Relaxed surfaces of Hf3TaN (Pm-3m)

Miller indices refer to the conventional cell with roughly a = 4.4 Å. A slab's termination, or an adsorbate's site, needn't be the most stable one. Unless it was free, the lattice is the bulk crystal's, which may come from another functional.

A (100) slab (12 Hf, 4 N and 4 Ta atoms), relaxed in r2SCAN with the first 10 atoms held:
20
Lattice="4.44 0 0 0 4.44 0 0 0 30.54" pbc="T T F"
Ta 0 0 11.94
Hf 2.22 2.22 11.94
Hf 2.22 0 14.16
Hf 0 2.22 14.16
N 2.22 2.22 14.16
Ta 0 0 16.38
Hf 2.22 2.22 16.38
Hf 2.22 0 18.6
Hf 0 2.22 18.6
N 2.22 2.22 18.6
Hf 2.22 2.22 7.603
Ta 0 0 7.692
Hf 2.22 0 9.712
Hf 0 2.22 9.712
N 2.22 2.22 9.764
Hf 2.22 2.22 20.807
Ta 0 0 20.891
Hf 2.22 0 22.917
Hf 0 2.22 22.917
N 2.22 2.22 23.236
